Relaxed structures: Fm-3m NiSi2(111) on P-3m1 HfS2(0001)

1 cell of NiSi2(111) on 1 of HfS2(0001), with [1-10] along [11-20]; the film is strained by −4.5% and −4.5% in the plane and +4.1% along its normal. The learned potential PET-MAD placed the film on the substrate, for up to three pairs of terminations. DFT then relaxed up to 6 Å on each side of the interface, with the rest of the substrate held and the rest of the film rigid, and the same atoms of each slab alone.

The interface (4 Hf, 4 Ni, 8 S and 8 Si atoms), relaxed in r2SCAN+rVV10:
24
Lattice="3.6298 0 0 -1.8149 3.1435 0 0 0 48" pbc="T T F"
S 1.813 1.04 7.003
Hf 1.81 3.13 8.439
S -0.003 2.088 9.874
S 1.815 1.048 12.885
Hf 0 0 14.321
S 0 2.096 15.756
S 1.815 1.048 18.77
Hf 0 0 20.206
S 0 2.096 21.642
S 1.802 1.045 24.56
Hf 1.81 3.136 25.962
S -0.007 2.089 27.479
Si -0.011 2.081 29.799
Ni 1.807 1.032 30.649
Si 1.807 3.127 31.424
Si 1.806 1.031 32.93
Ni 1.806 3.126 33.822
Si -0.008 2.077 34.657
Si 1.811 3.122 36.146
Ni -0.005 2.074 36.991
Si 1.81 1.026 37.869
Si -0.003 2.078 39.368
Ni 1.811 1.03 40.177
Si 1.812 3.125 41.009

The strained slab of Fm-3m NiSi2(111) alone (4 Ni and 8 Si atoms), relaxed in r2SCAN+rVV10:
12
Lattice="3.6298 0 0 -1.8149 3.1435 0 0 0 25.6" pbc="T T F"
Si -0.013 2.076 7.264
Ni 1.801 1.029 8.049
Si 1.802 3.124 8.832
Si 1.799 1.03 10.335
Ni 1.798 3.126 11.204
Si -0.015 2.077 12.052
Si 1.806 3.121 13.536
Ni -0.011 2.073 14.381
Si 1.805 1.025 15.259
Si -0.009 2.077 16.758
Ni 1.806 1.029 17.567
Si 1.806 3.124 18.399
